Tetragonal CaAg5Ga from first principles

This crystal was derived from CaAg5In (I-4m2; itself a constructed crystal) by replacing In by Ga.

Method
r2SCAN: meta-GGA DFT (our DFT code), gave the structure
HSE06: hybrid DFT (our DFT code), relaxed for itself
PBEsol: plane-wave DFT (our DFT code), relaxed for itself

Computing times, on virtual CPUs of a shared AMD EPYC server
Method | k-points | One run
r2SCAN (our DFT code) | 8×8×8 | 68 s on 1 CPU
PBEsol (our DFT code) | 8×8×8 | 44 s on 1 CPU
LAK (VASP) | 8×8×8 | not given
HSE06 (our DFT code) | 7×7×7 | 58 s on 8 CPUs
HSE12s (our DFT code) | 7×7×7 | 61 s on 8 CPUs
One run is the wall time to compute the 7-atom cell from scratch, at fixed geometry with those k-points, plus any analysis of its bands, orbitals and charges, which differs between methods.

The resistivity is only the part that phonons cause in a perfect, ordered crystal, by the Boltzmann equation with harmonic phonons and no thermal expansion. In tests, half of 74 compounds measured 1.1 to 2 times r2SCAN's value, or 1.2 to 2.1 times PBEsol's, in part from their defects. A quarter measured more, carbides often several times as much, and a few about a third less than was computed. The mean over directions is the inverse of the mean conductivity, and is near a polycrystal's value. HSE06 tends to make a metal's bands too wide and its moments too large, so a GGA is often nearer to measurement. The density of states is a broadened average over interpolated bands, and can be 20% or more from the value at the Fermi level itself.

Structure
The crystal is tetragonal, I-4m2 (No. 119), with a = 7.088 Å, c = 5.327 Å. Its sites are Ca 2a (0, 0, 0); Ag 2d (1/2, 0, 1/4), 8g (0.305, 0.305, 0); Ga 2c (0, 1/2, 1/4).

Properties
Property | r2SCAN | HSE06 | PBEsol
Formation energy (eV/atom) | −0.164 | −0.168 | −0.191
Volume per atom (Å³) | 19.12 | 19.63 | 18.54
Resistivity from phonons at 300 K (mean over directions), in μΩ cm | 21.6 | n/a | 18.1
Bulk modulus (GPa) | n/a | n/a | 87
Density of states at E_F (states/eV per atom) | 0.36 | 0.30 | 0.36
Shear modulus (GPa) | n/a | n/a | 20

It has no band gap in r2SCAN. It has none in HSE06 or HSE12s either. LAK in the program VASP disagrees on the volume per atom, giving 21.03 Å³.

Stability
At 0 K, r2SCAN finds no imaginary vibration in a supercell of 56 atoms.